Relaxed point defects in SnGaSbO6 (P42nm)

Each is one defect in a periodic cell, named by the atoms that it adds and removes. Nearby atoms may have rearranged, and its site needn't be the most stable one. Unless it was free, the lattice is the bulk crystal's, which may come from another functional.

O in place of one Sn atom (Ga10O61Sb10Sn9, charge -1, atomic moments summing to 0.9 μB), loosely relaxed in r2SCAN:
90
Lattice="0 4.6558 9.2856 9.3116 4.6558 0 -4.6558 9.3116 0" pbc="T T T"
Sn 0 4.667 0.013
O 1.465 6.124 0.006
O -1.384 7.835 0.004
O 3.225 7.889 0.003
O 6.153 10.722 0.001
O 3.149 12.756 0.085
O 8.651 4.66 0.281
Sb 2.294 2.289 1.488
O 8.288 5.35 1.459
Sb -2.321 6.999 1.543
Sb 2.344 7.004 1.548
Sb 6.912 7.016 1.497
O 5.57 3.738 1.604
O 0.938 3.771 1.592
O -0.913 5.57 1.604
O 3.752 5.602 1.588
O 0.973 8.438 1.575
O 5.537 8.403 1.577
O -0.867 10.245 1.591
O 3.748 10.285 1.581
Sb 2.319 11.657 1.607
O -3.678 8.308 1.685
O 3.233 3.228 3.009
O 6.081 6.038 3.003
O 7.954 7.814 2.971
O -3.274 10.707 3.025
Ga 4.619 4.632 3.082
Ga 0.036 4.66 3.103
O 1.423 6.096 3.052
O -1.332 7.863 3.072
O 3.26 7.93 3.052
Ga 0.003 9.297 3.094
Ga 4.666 9.332 3.1
O 6.118 10.645 3.067
O 1.415 10.716 3.075
O 3.255 12.561 3.083
Ga 4.804 13.837 3.071
O 0.89 3.766 4.631
O 3.786 5.538 4.628
Sn -2.273 6.926 4.647
Sn 7.02 6.958 4.601
O 5.545 8.405 4.63
O -0.863 10.202 4.63
O 3.771 10.183 4.645
Sn -2.331 11.639 4.62
O 0.886 13.093 4.628
O 3.811 14.806 4.593
O -0.842 5.48 4.669
Sn 2.337 6.999 4.666
O 0.899 8.459 4.662
Sn 2.334 11.644 4.679
O 5.568 13.031 4.667
O 1.432 6.064 6.231
O -1.418 7.932 6.215
O 3.26 7.902 6.248
O 7.895 7.882 6.197
Sb -0.011 9.334 6.197
Sb 4.662 9.294 6.178
O -3.207 10.67 6.194
O 1.405 10.743 6.249
O 6.027 10.726 6.21
O -1.364 12.543 6.199
O 3.257 12.58 6.241
Sb 0.002 13.96 6.179
Sb 4.682 13.971 6.167
O 1.418 15.357 6.18
Sb 0.057 4.608 6.274
O 8.315 10.315 7.549
O -3.724 12.963 7.636
Ga 2.321 16.302 7.642
O 0.914 8.418 7.687
O 5.604 8.395 7.68
O -0.927 10.25 7.696
O 3.746 10.24 7.677
Ga 2.345 11.649 7.747
Ga -2.364 11.698 7.737
Ga 6.969 11.653 7.705
O 0.961 13.078 7.693
O 5.563 13.05 7.691
O -0.878 14.903 7.68
O 3.747 14.932 7.671
Ga 2.261 6.934 7.78
O 1.45 6.132 9.278
O -1.468 7.861 9.282
O 3.244 7.881 9.279
Sn 4.644 9.302 9.284
O 6.067 10.773 9.259
Sn 0.007 13.985 9.284
Sn 4.654 14.017 9.273
O 1.548 15.497 9.265

O in place of one Sn atom (Ga10O61Sb10Sn9, charge -3, atomic moments summing to 0.9 μB), loosely relaxed in r2SCAN:
90
Lattice="0 4.6558 9.2856 9.3116 4.6558 0 -4.6558 9.3116 0" pbc="T T T"
Sn 4.692 4.651 0.002
O 6.104 6.137 0.007
O 8.663 6.169 1.227
Sb 2.293 2.275 1.475
Sb -2.314 6.98 1.528
Sb 2.34 6.992 1.536
Sb 6.901 7.146 1.49
Sb 2.355 11.639 1.489
O 0.908 3.745 1.57
O 5.574 3.728 1.603
O -0.888 5.588 1.604
O 3.764 5.611 1.576
O -3.625 8.31 1.612
O 0.933 8.368 1.569
O 5.477 8.425 1.575
O -0.91 10.201 1.588
O 3.724 10.191 1.576
O 8.184 5.023 1.773
O 3.221 3.237 2.991
O 1.439 6.054 3.04
O 6.084 6.099 2.985
O 7.878 7.945 3.026
O -3.259 10.68 3.023
O 1.405 10.695 3.002
Ga 0.033 4.649 3.127
Ga 4.647 4.639 3.058
O -1.33 7.851 3.071
O 3.245 7.906 3.053
Ga 0.004 9.298 3.068
Ga 4.641 9.335 3.098
O 6.112 10.636 3.059
O 3.305 12.421 3.068
Ga 4.868 13.724 3.053
O 3.808 5.537 4.609
Sn -2.257 6.903 4.64
Sn 7.03 6.952 4.627
O 0.901 8.446 4.642
O 5.529 8.389 4.631
O 3.755 10.146 4.645
O -0.849 10.218 4.605
Sn -2.352 11.647 4.608
Sn 2.311 11.599 4.614
O 0.909 13.096 4.593
O 3.811 14.79 4.588
O 0.872 3.766 4.654
O -0.817 5.501 4.674
Sn 2.33 6.971 4.657
O 5.573 12.989 4.659
Sb 4.671 13.938 6.144
O 1.441 6.067 6.227
O 3.252 7.898 6.239
O 7.887 7.885 6.214
O -1.44 7.968 6.184
Sb -0.016 9.327 6.169
Sb 4.665 9.285 6.176
O -3.193 10.623 6.169
O 1.421 10.709 6.213
O 6.025 10.712 6.192
O -1.337 12.531 6.155
O 3.243 12.542 6.188
Sb 0.029 13.953 6.16
O 1.429 15.354 6.203
Sb 0.014 4.642 6.35
O 8.341 10.318 7.605
O -3.667 12.945 7.596
O -0.889 14.87 7.641
O 3.735 14.872 7.628
O 0.903 8.413 7.673
O 5.58 8.387 7.675
O 3.757 10.241 7.678
O -0.893 10.287 7.656
Ga 2.353 11.641 7.713
Ga 7.033 11.611 7.699
Ga -2.356 11.673 7.701
O 0.945 13.021 7.661
O 5.534 12.999 7.66
Ga 2.299 6.947 7.759
Ga 2.378 16.336 7.757
O 1.54 6.094 9.232
O -1.615 8.081 9.217
Sn 4.643 14.022 9.237
O 3.249 7.91 9.282
Sn -0.009 9.339 9.277
O 1.478 10.756 9.273
O -1.367 12.439 9.258
O 3.218 12.525 9.267
Sn -0.025 13.95 9.266
O 6.173 15.344 9.264
O 1.417 15.356 9.269
O 3.181 17.12 9.272

O in place of one Sn atom (Ga10O61Sb10Sn9, charge +1, atomic moments summing to 0.8 μB), loosely relaxed in r2SCAN:
90
Lattice="0 4.6558 9.2856 9.3116 4.6558 0 -4.6558 9.3116 0" pbc="T T T"
O 3.226 3.201 0
Sn 0.023 4.652 0
Sn 4.639 4.65 0.012
O 1.462 6.121 0.01
O -1.387 7.837 0
O 3.216 7.889 0.011
Sn 4.622 9.373 0.014
O 6.102 10.78 0
O 3.164 12.788 0.164
O 8.692 4.583 0.43
Sb 2.306 2.276 1.509
O 8.283 5.338 1.545
Sb -2.297 6.968 1.532
Sb 6.899 7.024 1.503
O 0.938 3.73 1.573
O 5.556 3.738 1.616
O -0.914 5.548 1.587
O 3.737 5.593 1.593
Sb 2.341 7.002 1.553
O 0.96 8.435 1.587
O 5.552 8.439 1.586
O -0.888 10.234 1.577
O 3.737 10.3 1.604
Sb 2.291 11.651 1.641
O -3.587 8.444 1.692
O 3.231 3.221 3.017
O 1.407 6.08 3.043
O 6.063 6.054 3.009
O 7.955 7.815 2.973
O -1.376 7.891 3.048
O -3.28 10.713 3.04
Ga 0.032 4.643 3.077
Ga 4.61 4.64 3.092
O 3.257 7.926 3.059
Ga 0.004 9.304 3.097
Ga 4.655 9.338 3.112
O 1.399 10.716 3.105
O 6.091 10.702 3.054
O 3.269 12.55 3.098
Ga 4.742 13.888 3.131
O 0.889 3.767 4.619
O -0.863 5.493 4.638
O 3.766 5.527 4.638
Sn 7 6.972 4.602
O 5.56 8.437 4.641
O -0.881 10.186 4.64
Sn -2.323 11.636 4.633
O 0.882 13.094 4.637
O 3.791 14.828 4.616
Sn -2.289 6.956 4.651
Sn 2.326 6.987 4.655
O 0.878 8.434 4.656
O 3.793 10.201 4.668
Sn 2.336 11.65 4.701
O 5.564 13.068 4.695
Sb 0.037 4.621 6.196
O 1.4 6.057 6.245
O -1.418 7.931 6.229
O 3.257 7.891 6.238
O 7.925 7.873 6.21
Sb -0.002 9.324 6.193
Sb 4.66 9.291 6.194
O -3.257 10.744 6.234
O -1.385 12.552 6.221
Sb 0 13.96 6.18
Sb 4.652 14 6.193
O 1.402 15.371 6.178
O 1.405 10.732 6.257
O 6.087 10.703 6.25
O 3.262 12.585 6.261
O 8.145 10.181 7.516
Ga 2.28 16.281 7.642
Ga 2.321 6.964 7.748
O 0.927 8.396 7.681
O 5.594 8.382 7.697
O -0.928 10.226 7.698
O 3.747 10.233 7.685
Ga -2.301 11.666 7.743
Ga 6.925 11.738 7.731
O -3.724 13.027 7.676
O 0.961 13.08 7.689
O 5.554 13.097 7.709
O -0.886 14.9 7.69
O 3.724 14.953 7.695
Ga 2.343 11.646 7.755
O 1.393 6.143 9.238
O -1.441 7.836 9.282
O 6.06 10.786 9.265
Sn 0.031 13.982 9.283
O 1.543 15.507 9.282

Ga in place of one O atom (Ga11O59Sb10Sn10, charge +1), loosely relaxed in r2SCAN:
90
Lattice="0 4.6558 9.2856 9.3116 4.6558 0 -4.6558 9.3116 0" pbc="T T T"
O -1.458 3.181 0.021
Sn 0.006 4.628 0.032
O 1.509 6.031 0.025
O 6.069 10.807 0.013
O 3.216 12.55 0.052
Sb 2.512 2.133 1.457
Sb -2.342 7.029 1.531
Sb 2.423 6.965 1.526
Sb 6.903 6.977 1.527
Sb 2.282 11.565 1.52
O 5.583 3.682 1.577
O 3.786 5.546 1.582
O -0.962 5.643 1.564
O 0.996 8.307 1.567
O 5.599 8.426 1.597
O -3.693 8.501 1.619
O -0.666 10.151 1.553
O 3.736 10.226 1.576
O 8.515 5.697 1.679
O 0.72 3.769 1.774
Ga 0.308 2.273 3.028
O 6.056 6.017 3.028
O -1.401 7.919 3.042
O 3.321 7.902 3.036
O 6.014 10.79 3.035
O 3.17 12.481 3.042
Ga 4.661 4.608 3.106
Ga 0.014 4.99 3.086
O 1.502 6.115 3.056
O 7.896 7.834 3.09
Ga 0.091 9.234 3.094
Ga 4.646 9.344 3.091
O 1.444 10.647 3.064
O -1.286 12.534 3.107
Ga 4.55 13.669 3.123
O 0.851 3.838 4.588
O -0.912 5.574 4.641
Sn -2.336 7.008 4.648
O 5.54 8.449 4.628
O -0.855 10.142 4.631
Sn -2.259 11.631 4.643
O 5.557 13.128 4.639
O 3.757 14.839 4.617
O 3.849 5.561 4.657
Sn 6.868 6.93 4.685
Sn 2.406 7.008 4.655
O 0.903 8.401 4.671
O 3.785 10.188 4.653
Sn 2.293 11.58 4.681
O 0.939 13.094 4.667
Sb -0.005 4.654 6.174
O 1.424 6.047 6.178
O -1.421 7.908 6.234
O 3.284 7.908 6.244
O 7.902 7.891 6.181
Sb -0.006 9.289 6.213
Sb 4.681 9.318 6.19
O -3.237 10.7 6.234
O 6.055 10.74 6.217
O -1.404 12.541 6.232
O 3.283 12.538 6.217
Sb 0.011 13.933 6.192
Sb 4.655 13.979 6.206
O 1.42 10.667 6.258
O 1.424 15.332 6.281
Ga 2.332 6.943 7.677
O 0.908 8.363 7.705
O 5.622 8.393 7.672
O -0.919 10.222 7.721
O 3.772 10.221 7.695
O 8.353 10.214 7.662
Ga -2.335 11.628 7.725
Ga 2.369 11.586 7.733
Ga 6.984 11.639 7.723
O -3.783 12.988 7.654
O 0.957 12.956 7.654
O 5.591 13.047 7.698
O -0.871 14.843 7.687
O 3.751 14.91 7.692
Ga 2.373 16.325 7.729
O 1.471 6.022 9.086
Sn 0.016 4.672 9.249
O 3.233 7.822 9.225
Sn 0.097 13.862 9.244
O 1.504 15.373 9.226
Sn 4.667 9.255 9.281
O 6.13 10.705 9.283
O -1.478 12.549 9.271
O 3.259 12.498 9.261
Sn 4.667 13.982 9.281

Ga in place of one O atom (Ga11O59Sb10Sn10, charge +3), loosely relaxed in r2SCAN:
90
Lattice="0 4.6558 9.2856 9.3116 4.6558 0 -4.6558 9.3116 0" pbc="T T T"
O -1.433 3.175 0.017
O 3.201 3.205 0.002
O 1.495 6.056 0.021
O -1.455 7.854 0.003
O 6.102 10.763 0.018
O 3.199 12.548 0.051
Sb 2.43 2.286 1.525
Sb -2.314 6.977 1.539
Sb 2.392 6.991 1.522
Sb 6.902 6.994 1.505
Sb 2.258 11.568 1.518
O 5.561 3.7 1.577
O -0.92 5.573 1.569
O 3.79 5.586 1.582
O 0.948 8.35 1.57
O -3.692 8.437 1.609
O 5.579 8.415 1.59
O -0.898 10.163 1.602
O 3.728 10.242 1.573
O 0.855 3.67 1.673
O 8.525 5.677 1.717
O 3.3 3.249 3.048
O 6.097 6.044 3.037
O 1.496 6.083 3.047
O 3.28 7.918 3.035
O 7.944 7.886 3.044
O 1.378 10.658 3.043
O 6.037 10.753 3.044
Ga 0.238 2.185 3.077
Ga 4.693 4.656 3.084
Ga 0.03 4.937 3.077
O -1.371 7.853 3.051
Ga 0.051 9.225 3.089
Ga 4.627 9.343 3.084
O 3.116 12.482 3.053
Ga 4.566 13.531 3.098
O 0.843 3.65 4.524
O 3.922 14.955 4.486
O 3.837 5.545 4.646
O 5.526 8.458 4.627
O -0.86 10.135 4.629
O 3.77 10.198 4.648
O 5.582 13.108 4.621
O -0.847 5.523 4.65
Sn -2.307 6.958 4.657
Sn 2.398 7.003 4.655
Sn 6.893 6.992 4.667
O 0.898 8.395 4.661
Sn 2.256 11.564 4.676
Sn -2.124 11.685 4.708
O 0.849 13.045 4.653
Sb 0.021 4.617 6.188
O 1.458 5.981 6.185
O -1.404 7.886 6.226
O 7.92 7.886 6.191
Sb 0.013 9.259 6.206
Sb 4.657 9.327 6.192
O -3.205 10.734 6.187
O 6.073 10.716 6.223
O 3.256 12.613 6.163
Sb 0.038 13.978 6.205
Sb 4.695 13.989 6.179
O 1.471 15.335 6.239
O 3.266 7.904 6.252
O 1.402 10.681 6.27
O -1.391 12.599 6.297
Ga 2.339 6.941 7.716
O 0.92 8.328 7.7
O 5.594 8.384 7.672
O -0.918 10.204 7.692
O 8.411 10.217 7.675
O 3.757 10.252 7.688
Ga 2.355 11.639 7.728
Ga 7.001 11.635 7.716
O -3.742 13.004 7.69
O 0.946 13.017 7.681
O 5.598 13.059 7.677
O -0.885 14.89 7.699
O 3.778 14.933 7.659
Ga 2.361 16.324 7.737
Ga -2.328 11.608 7.759
O 1.452 15.389 9.24
Sn 0.011 4.662 9.279
O 1.464 6.09 9.281
Sn 0.021 9.292 9.281
Sn 4.662 9.292 9.275
O 6.152 10.706 9.268
O 3.232 12.524 9.258
Sn 0.023 13.913 9.275
Sn 4.654 13.986 9.271

Ga in place of one O atom (Ga11O59Sb10Sn10, charge +5), loosely relaxed in r2SCAN:
90
Lattice="0 4.6558 9.2856 9.3116 4.6558 0 -4.6558 9.3116 0" pbc="T T T"
Sn 0.244 4.581 0.03
Sn 9.235 4.681 0.024
O 1.485 6.108 0.008
Sn 0.182 9.293 0.045
O 5.983 10.748 0.036
O -1.366 7.873 0.065
Sn 4.334 9.42 0.062
Sb 2.372 2.242 1.474
O 5.589 3.803 1.527
O -0.948 5.538 1.472
O 3.755 5.597 1.545
Sb 6.903 7.034 1.523
O 5.511 8.454 1.491
O -0.873 10.196 1.536
O 0.931 3.625 1.61
O 8.375 5.68 1.561
Sb -2.338 6.989 1.563
Sb 2.353 6.964 1.572
O -3.745 8.404 1.56
O 0.965 8.357 1.629
Sb 2.291 11.724 1.558
O 3.637 10.281 1.687
O 3.323 3.259 2.91
Ga -0.032 4.653 3.046
Ga 4.687 4.694 3.033
O 1.411 5.995 3.028
O 6.043 6.109 3.03
O -1.421 7.905 3.041
O 7.851 7.968 2.991
O -3.191 10.698 3.024
O 6.034 10.741 3.047
O 1.314 10.752 2.997
O 3.275 7.87 3.05
Ga -0.026 9.29 3.074
Ga 4.653 9.308 3.092
O 3.24 12.606 3.068
Ga 4.657 14.014 3.059
Sn -2.208 11.757 4.487
O 3.778 5.479 4.614
O -0.878 5.565 4.595
Sn 2.329 6.94 4.623
Sn 6.962 7.056 4.607
O 0.86 8.398 4.609
O 5.514 8.459 4.628
O 3.724 10.153 4.626
Sn 2.269 11.547 4.588
Sn 6.959 11.667 4.633
O 0.927 13.085 4.573
O 3.812 14.951 4.64
O 0.841 3.668 4.661
O -0.98 10.147 4.671
O 5.56 13.215 4.698
Sb -0.06 4.676 6.121
Sb 0.012 9.253 6.141
O -1.34 12.518 6.145
Sb 4.395 13.851 6.117
Sb 0.127 13.976 6.093
O 1.433 5.97 6.212
O 3.272 7.814 6.219
O 7.847 7.97 6.198
Sb 4.603 9.291 6.158
O 1.345 10.686 6.201
O 5.979 10.755 6.182
O 3.153 12.46 6.214
O 1.426 15.408 6.221
O -1.469 7.92 6.273
O 0.932 8.331 7.644
O -3.869 12.982 7.642
O 0.929 13.03 7.647
O 5.581 13.212 7.633
O 3.759 14.972 7.589
Ga 2.324 6.97 7.688
O 5.566 8.433 7.667
O -0.841 10.229 7.686
O 3.684 10.217 7.654
O 8.401 10.233 7.667
Ga 6.958 11.431 7.659
Ga 2.255 11.553 7.709
O -1.036 14.647 7.668
Ga 2.308 16.404 7.702
Ga -2.089 12.976 7.751
Ga -2.345 9.549 8.373
O 1.476 6.015 9.217
O 3.19 7.83 9.225
O -1.537 8.014 9.18
Sn 4.614 9.324 9.248
O 6.086 10.805 9.235
O 3.124 12.521 9.234
O 1.533 15.421 9.244
O 3.215 17.168 9.275

Ga in place of one O atom (Ga11O59Sb10Sn10, charge +2, atomic moments summing to 0.9 μB), loosely relaxed in r2SCAN:
90
Lattice="0 4.6558 9.2856 9.3116 4.6558 0 -4.6558 9.3116 0" pbc="T T T"
O -1.447 3.183 0.017
Sn 0.02 4.63 0.009
O 1.496 6.056 0.021
O 6.095 10.773 0.015
O 3.212 12.548 0.048
Sb 2.453 2.248 1.498
Sb -2.322 6.992 1.536
Sb 2.402 6.982 1.525
Sb 6.91 6.982 1.512
Sb 2.273 11.572 1.516
O 5.582 3.706 1.575
O -0.936 5.598 1.572
O 3.788 5.574 1.58
O 0.971 8.335 1.569
O -3.708 8.438 1.613
O 5.588 8.412 1.595
O -0.799 10.16 1.575
O 3.736 10.236 1.577
O 0.823 3.727 1.695
O 8.53 5.685 1.705
O 6.078 6.039 3.034
O -1.391 7.887 3.045
O 3.296 7.912 3.038
O 1.408 10.66 3.046
O 6.043 10.753 3.041
O 3.145 12.478 3.049
Ga 0.258 2.195 3.113
O 3.331 3.251 3.065
Ga 4.677 4.634 3.09
Ga 0.029 4.958 3.072
O 1.493 6.098 3.052
O 7.937 7.853 3.065
Ga 0.066 9.232 3.084
Ga 4.634 9.343 3.089
Ga 4.568 13.569 3.11
O 3.861 14.925 4.543
O 0.828 3.727 4.576
O -0.872 5.548 4.633
O 3.836 5.548 4.647
O 5.53 8.457 4.629
O -0.845 10.141 4.631
O 5.551 13.094 4.634
Sn -2.317 6.976 4.653
Sn 2.399 7.003 4.655
Sn 6.879 6.968 4.68
O 0.905 8.401 4.66
O 3.779 10.195 4.653
Sn -2.199 11.645 4.669
Sn 2.271 11.571 4.676
O 0.891 13.067 4.654
Sb 0.006 4.638 6.181
O 1.44 6.012 6.179
O -1.412 7.897 6.227
O 3.275 7.906 6.247
O 7.901 7.896 6.194
Sb 0.01 9.272 6.205
Sb 4.667 9.324 6.196
O -3.221 10.704 6.222
O 6.07 10.722 6.223
O 3.26 12.589 6.181
Sb 0.02 13.953 6.194
Sb 4.674 13.98 6.197
O 1.412 10.68 6.266
O -1.395 12.562 6.254
O 1.442 15.333 6.254
Ga 2.342 6.939 7.698
O 0.922 8.345 7.696
O 5.6 8.385 7.676
O -0.915 10.208 7.703
O 3.76 10.245 7.69
O 8.387 10.22 7.672
Ga -2.331 11.614 7.747
Ga 2.356 11.625 7.733
Ga 6.997 11.639 7.719
O -3.755 13.002 7.675
O 0.95 12.998 7.671
O 5.588 13.047 7.689
O -0.882 14.87 7.689
O 3.758 14.917 7.677
Ga 2.36 16.322 7.734
O 1.471 6.068 9.182
O 1.476 15.384 9.235
Sn 0.019 4.669 9.27
O 3.216 7.854 9.263
Sn 4.667 9.286 9.275
O 6.142 10.709 9.273
O -1.462 12.517 9.279
O 3.242 12.515 9.259
Sn 0.049 13.899 9.264
Sn 4.66 13.982 9.28

Ga in place of one O atom (Ga11O59Sb10Sn10, charge +4, atomic moments summing to 0.7 μB), loosely relaxed in r2SCAN:
90
Lattice="0 4.6558 9.2856 9.3116 4.6558 0 -4.6558 9.3116 0" pbc="T T T"
Sn 0.242 4.595 0.032
Sn 9.221 4.681 0.017
Sn 0.172 9.286 0.047
O 6.024 10.718 0.017
O 3.175 12.537 0.001
O -1.366 7.875 0.055
Sn 4.365 9.399 0.058
Sb 2.37 2.246 1.496
O 5.546 3.767 1.544
O -0.915 5.554 1.485
O 8.382 5.691 1.548
Sb -2.333 6.974 1.548
Sb 6.908 7.04 1.524
O -3.748 8.381 1.527
O 5.504 8.44 1.508
O -0.864 10.207 1.546
O 0.931 3.63 1.612
O 3.733 5.573 1.551
Sb 2.347 6.957 1.57
O 0.966 8.362 1.632
Sb 2.272 11.701 1.562
O 3.641 10.275 1.672
O 3.282 3.235 2.974
Ga 4.661 4.672 3.042
O 1.41 5.998 3.035
O 6.021 6.105 3.008
O -1.41 7.906 3.022
O 7.841 7.98 2.992
O -3.209 10.672 3.016
O 1.344 10.748 3.043
O 6.057 10.715 3.029
O 3.227 12.606 3.026
Ga 4.64 13.985 3.032
Ga -0.034 4.655 3.051
O 3.267 7.87 3.052
Ga -0.009 9.302 3.082
Ga 4.651 9.309 3.09
Sn -2.281 11.684 4.542
O 3.786 5.493 4.619
O -0.878 5.588 4.597
Sn 2.334 6.938 4.63
Sn 6.949 7.032 4.596
O 0.86 8.383 4.619
O 5.506 8.444 4.624
O 3.744 10.166 4.628
Sn 2.34 11.617 4.613
Sn 6.953 11.684 4.621
O 0.934 13.097 4.576
O 5.496 13.106 4.59
O 3.73 14.907 4.55
O 0.825 3.684 4.654
O -0.952 10.147 4.668
Sb -0.079 4.679 6.117
Sb 0.042 9.277 6.142
O -1.346 12.529 6.139
Sb 0.127 13.974 6.095
Sb 4.544 14.004 6.097
O 1.433 5.963 6.217
O 3.263 7.829 6.227
O 7.85 7.95 6.191
Sb 4.618 9.292 6.159
O 1.393 10.71 6.2
O 6.018 10.724 6.175
O 3.235 12.57 6.215
O 1.394 15.429 6.224
O -1.497 7.976 6.281
O 0.931 8.33 7.646
O -3.883 12.989 7.642
O 0.933 13.035 7.649
Ga 2.321 6.968 7.699
O 5.565 8.424 7.671
O -0.816 10.245 7.685
O 3.714 10.235 7.654
O 8.395 10.25 7.661
Ga 6.935 11.443 7.666
Ga 2.319 11.611 7.692
Ga -2.1 12.98 7.743
O 5.565 13.117 7.729
O -1.044 14.648 7.672
O 3.687 14.953 7.659
Ga 2.313 16.384 7.71
Ga -2.346 9.528 8.277
O 1.478 6.012 9.227
O 3.18 7.835 9.235
O -1.526 8.024 9.189
Sn 4.619 9.317 9.255
O 1.496 10.77 9.273
O 6.103 10.777 9.253
O 3.127 12.517 9.259
O 1.486 15.438 9.256

Ga in place of one Sb atom (Ga11O60Sb9Sn10, charge -2), loosely relaxed in r2SCAN:
90
Lattice="0 4.6558 9.2856 9.3116 4.6558 0 -4.6558 9.3116 0" pbc="T T T"
O 1.45 1.457 0.012
O -1.433 3.202 0.013
O 3.207 3.203 0.006
Sn 0.003 4.659 0.001
Sn 9.291 4.671 0.023
O 6.121 6.081 0.011
O 3.208 7.846 0
Sn -0.007 9.307 0.001
O 1.433 10.759 0.015
O 6.11 10.772 0.005
O 3.187 12.533 0.019
Sb -2.335 6.996 1.539
Sb 2.334 6.976 1.528
Sb 6.978 6.99 1.547
Sb 2.329 2.336 1.56
O 0.926 3.75 1.592
O 5.565 3.706 1.594
O -0.911 5.595 1.578
O 3.73 5.554 1.579
O 8.39 5.589 1.609
O -3.738 8.403 1.594
O 0.924 8.389 1.584
O 5.569 8.388 1.557
O -0.915 10.24 1.59
O 3.741 10.213 1.566
Sb 2.336 11.616 1.555
O 1.408 6.065 3.037
O 6.044 6.065 3.033
O -1.393 7.907 3.029
O 3.253 7.892 3.034
O 7.89 7.931 3.039
O -3.252 10.728 3.038
O 6.075 10.703 3.031
O 3.253 12.55 3.034
O 3.235 3.244 3.073
Ga 4.654 4.64 3.09
Ga -0.021 4.676 3.097
Ga 0.007 9.319 3.093
Ga 4.674 9.295 3.067
O 1.424 10.71 3.071
Ga 4.655 13.967 3.163
O 0.863 3.808 4.644
O 3.773 5.535 4.636
O -0.89 5.577 4.639
Sn 2.33 6.982 4.642
O 0.882 8.426 4.638
O 5.548 8.392 4.628
O -0.878 10.188 4.635
O 3.793 10.158 4.632
Sn 6.939 11.691 4.648
O 0.879 13.085 4.634
O 5.529 13.093 4.639
O 3.782 14.842 4.641
Sn 7.027 6.931 4.651
Sn -2.381 11.608 4.683
Sn 2.382 11.667 4.676
Sb -0.033 4.68 6.191
O 1.401 6.07 6.228
O -1.378 7.894 6.229
O 3.255 7.896 6.227
O 7.877 7.941 6.228
Sb -0.005 9.315 6.183
Sb 4.689 9.286 6.175
O 1.403 10.699 6.222
O 6.091 10.68 6.224
O 3.246 12.546 6.246
O -1.405 12.578 6.227
Sb 0.004 13.96 6.181
Ga 4.655 13.966 6.188
O 1.377 15.382 6.23
O -3.25 10.732 6.25
Ga 2.325 6.981 7.733
O 0.928 8.386 7.689
O 5.589 8.353 7.69
O -0.912 10.236 7.694
O 3.75 10.198 7.683
O 8.378 10.264 7.704
Ga -2.374 11.62 7.705
Ga 2.37 11.659 7.7
Ga 6.934 11.691 7.729
O 0.909 13.042 7.694
O 5.588 13.033 7.684
O -3.752 13.081 7.697
O -0.927 14.893 7.688
O 3.723 14.897 7.685
Ga 2.379 16.242 7.731
Sn 4.658 13.968 9.202
Sn 4.678 9.293 9.283
O 1.458 10.755 9.27
O -1.46 12.527 9.273

Ga in place of one Sb atom (Ga11O60Sb9Sn10, charge -1, atomic moments summing to 0.8 μB), loosely relaxed in r2SCAN:
90
Lattice="0 4.6558 9.2856 9.3116 4.6558 0 -4.6558 9.3116 0" pbc="T T T"
O 1.449 1.454 0.009
O -1.442 3.206 0.005
O 3.208 3.204 0.004
Sn 0.002 4.657 0.002
Sn 9.3 4.666 0.018
O 6.111 6.093 0.005
Sn -0.006 9.308 0.002
O 1.441 10.756 0.007
O 3.198 12.524 0.011
Sb -2.334 6.99 1.541
Sb 2.333 6.979 1.534
Sb 6.98 6.988 1.546
Sb 2.33 2.335 1.554
O 0.924 3.746 1.592
O 5.571 3.715 1.592
O -0.916 5.588 1.579
O 3.731 5.561 1.581
O 8.388 5.584 1.6
O -3.736 8.397 1.591
O 0.926 8.391 1.584
O 5.572 8.389 1.562
O -0.917 10.238 1.589
O 3.738 10.218 1.572
Sb 2.334 11.622 1.55
O 1.406 6.065 3.04
O 6.049 6.064 3.037
O -1.396 7.905 3.034
O 3.253 7.896 3.038
O 7.896 7.923 3.041
O -3.252 10.725 3.042
O 6.069 10.707 3.036
O 3.254 12.552 3.04
O 3.241 3.245 3.065
Ga 4.656 4.644 3.089
Ga -0.015 4.673 3.095
Ga 0.004 9.317 3.092
Ga 4.67 9.297 3.072
O 1.418 10.713 3.063
Ga 4.655 13.968 3.144
O 0.866 3.795 4.648
O 3.775 5.532 4.637
O -0.889 5.564 4.641
Sn 2.329 6.982 4.645
O 0.882 8.431 4.639
O 5.545 8.404 4.632
O -0.884 10.186 4.643
O 3.791 10.17 4.639
Sn 6.95 11.677 4.647
O 0.885 13.089 4.642
O 5.53 13.095 4.64
O 3.779 14.84 4.642
Sn 7.015 6.946 4.65
Sn -2.364 11.619 4.669
Sn 2.364 11.656 4.666
Sb -0.025 4.678 6.191
O 1.402 6.069 6.23
O -1.385 7.895 6.232
O 3.254 7.896 6.228
O 7.887 7.93 6.231
Sb 0.002 9.312 6.186
Sb 4.681 9.288 6.18
O 1.405 10.708 6.224
O 6.081 10.691 6.228
O -1.407 12.569 6.226
Sb -0.002 13.964 6.184
Ga 4.655 13.965 6.169
O 1.385 15.381 6.233
O -3.258 10.721 6.255
O 3.257 12.554 6.253
Ga 2.326 6.981 7.734
O 0.927 8.389 7.69
O 5.586 8.365 7.692
O -0.918 10.236 7.688
O 3.743 10.211 7.68
O 8.382 10.252 7.702
Ga -2.355 11.633 7.718
Ga 2.35 11.646 7.715
Ga 6.955 11.668 7.728
O 0.915 13.042 7.688
O 5.584 13.038 7.671
O -3.746 13.068 7.69
O -0.928 14.889 7.689
O 3.728 14.891 7.672
Ga 2.361 16.262 7.731
Sn 4.656 13.968 9.23
Sn 4.669 9.298 9.284
O 1.453 10.758 9.277
O -1.456 12.522 9.279
O 3.21 12.508 9.28
O 6.105 15.422 9.284
